Relaxed crystal structures

TlFeI3 (Pnma), relaxed in r2SCAN+rVV10:
{"group": "Pnma", "cell": {"a": 9.914, "b": 4.243, "c": 15.756}, "sites": [["Tl", "4c", 0.0526, 0.25, 0.1715], ["Fe", "4c", 0.3384, 0.25, 0.9468], ["I", "4c", 0.2233, 0.25, 0.7897], ["I", "4c", 0.3265, 0.25, 0.5065], ["I", "4c", 0.4785, 0.25, 0.103]]}

KFeCl3 (Pnma), relaxed in r2SCAN+rVV10:
{"group": "Pnma", "cell": {"a": 8.596, "b": 3.825, "c": 13.926}, "sites": [["K", "4c", 0.0646, 0.25, 0.1724], ["Fe", "4c", 0.3359, 0.25, 0.9476], ["Cl", "4c", 0.2231, 0.25, 0.7947], ["Cl", "4c", 0.3239, 0.25, 0.5063], ["Cl", "4c", 0.4771, 0.25, 0.1]]}

CrSbTe3 (Pnma), relaxed in r2SCAN+rVV10:
{"group": "Pnma", "cell": {"a": 9.968, "b": 4.102, "c": 14.303}, "sites": [["Cr", "4c", 0.1606, 0.25, 0.0421], ["Sb", "4c", 0.0274, 0.25, 0.6554], ["Te", "4c", 0.1712, 0.25, 0.4786], ["Te", "4c", 0.2877, 0.25, 0.2126], ["Te", "4c", 0.4953, 0.25, 0.6083]]}

MnCrTe2I (Pnma), relaxed in r2SCAN+rVV10:
{"group": "Pnma", "cell": {"a": 9.343, "b": 4.073, "c": 14.725}, "sites": [["Mn", "4c", 0.6375, 0.25, 0.087], ["Cr", "4c", 0.1302, 0.75, 0.081], ["Te", "4c", 0.3379, 0.25, 0.0551], ["Te", "4c", 0.9397, 0.25, 0.0974], ["I", "4c", 0.1401, 0.75, 0.2755]]}

MnCrTe2Cl (Pnma), relaxed in r2SCAN+rVV10:
{"group": "Pnma", "cell": {"a": 9.433, "b": 3.964, "c": 13.115}, "sites": [["Mn", "4c", 0.636, 0.25, 0.0962], ["Cr", "4c", 0.1277, 0.75, 0.0937], ["Te", "4c", 0.3377, 0.25, 0.0678], ["Te", "4c", 0.9343, 0.25, 0.1084], ["Cl", "4c", 0.1417, 0.75, 0.2806]]}

Cr2Te2I (Pnma), relaxed in r2SCAN+rVV10:
{"group": "Pnma", "cell": {"a": 9.347, "b": 4.032, "c": 14.472}, "sites": [["Cr", "4c", 0.6422, 0.25, 0.0829], ["Cr", "4c", 0.1271, 0.75, 0.0812], ["Te", "4c", 0.342, 0.25, 0.0552], ["Te", "4c", 0.9351, 0.25, 0.1014], ["I", "4c", 0.1299, 0.75, 0.282]]}

CrVTe2I (Pnma), relaxed in r2SCAN+rVV10:
{"group": "Pnma", "cell": {"a": 9.24, "b": 4.011, "c": 14.773}, "sites": [["V", "4c", 0.644, 0.25, 0.09], ["Cr", "4c", 0.1322, 0.75, 0.0829], ["Te", "4c", 0.3434, 0.25, 0.0516], ["Te", "4c", 0.9376, 0.25, 0.0955], ["I", "4c", 0.1273, 0.75, 0.2787]]}

Cr2Te2I (Pnma), relaxed in r2SCAN+rVV10:
{"group": "Pnma", "cell": {"a": 19.082, "b": 4.01, "c": 6.948}, "sites": [["Cr", "4c", 0.9944, 0.25, 0.2678], ["Cr", "4c", 0.1641, 0.25, 0.243], ["Te", "4c", 0.0823, 0.25, 0.5764], ["Te", "4c", 0.0785, 0.75, 0.0854], ["I", "4c", 0.2514, 0.75, 0.3971]]}

Cr2Te2Cl (Pnma), relaxed in r2SCAN+rVV10:
{"group": "Pnma", "cell": {"a": 18.2, "b": 3.874, "c": 6.722}, "sites": [["Cr", "4c", 0.9959, 0.25, 0.2685], ["Cr", "4c", 0.1795, 0.25, 0.2419], ["Te", "4c", 0.0895, 0.25, 0.58], ["Te", "4c", 0.0848, 0.75, 0.0831], ["Cl", "4c", 0.2491, 0.75, 0.4037]]}

MnCrTe2I (Pnma), relaxed in r2SCAN+rVV10:
{"group": "Pnma", "cell": {"a": 19.335, "b": 4.043, "c": 7.012}, "sites": [["Cr", "4c", 0.9961, 0.25, 0.2604], ["Mn", "4c", 0.1651, 0.25, 0.2579], ["Te", "4c", 0.0783, 0.25, 0.5799], ["Te", "4c", 0.0768, 0.75, 0.0861], ["I", "4c", 0.2545, 0.75, 0.3987]]}

CrVTe2I (Pnma), relaxed in r2SCAN+rVV10:
{"group": "Pnma", "cell": {"a": 19.004, "b": 4.003, "c": 6.951}, "sites": [["Cr", "4c", 0.993, 0.25, 0.2621], ["V", "4c", 0.167, 0.25, 0.2535], ["Te", "4c", 0.0806, 0.25, 0.5726], ["Te", "4c", 0.079, 0.75, 0.0894], ["I", "4c", 0.2564, 0.75, 0.3955]]}
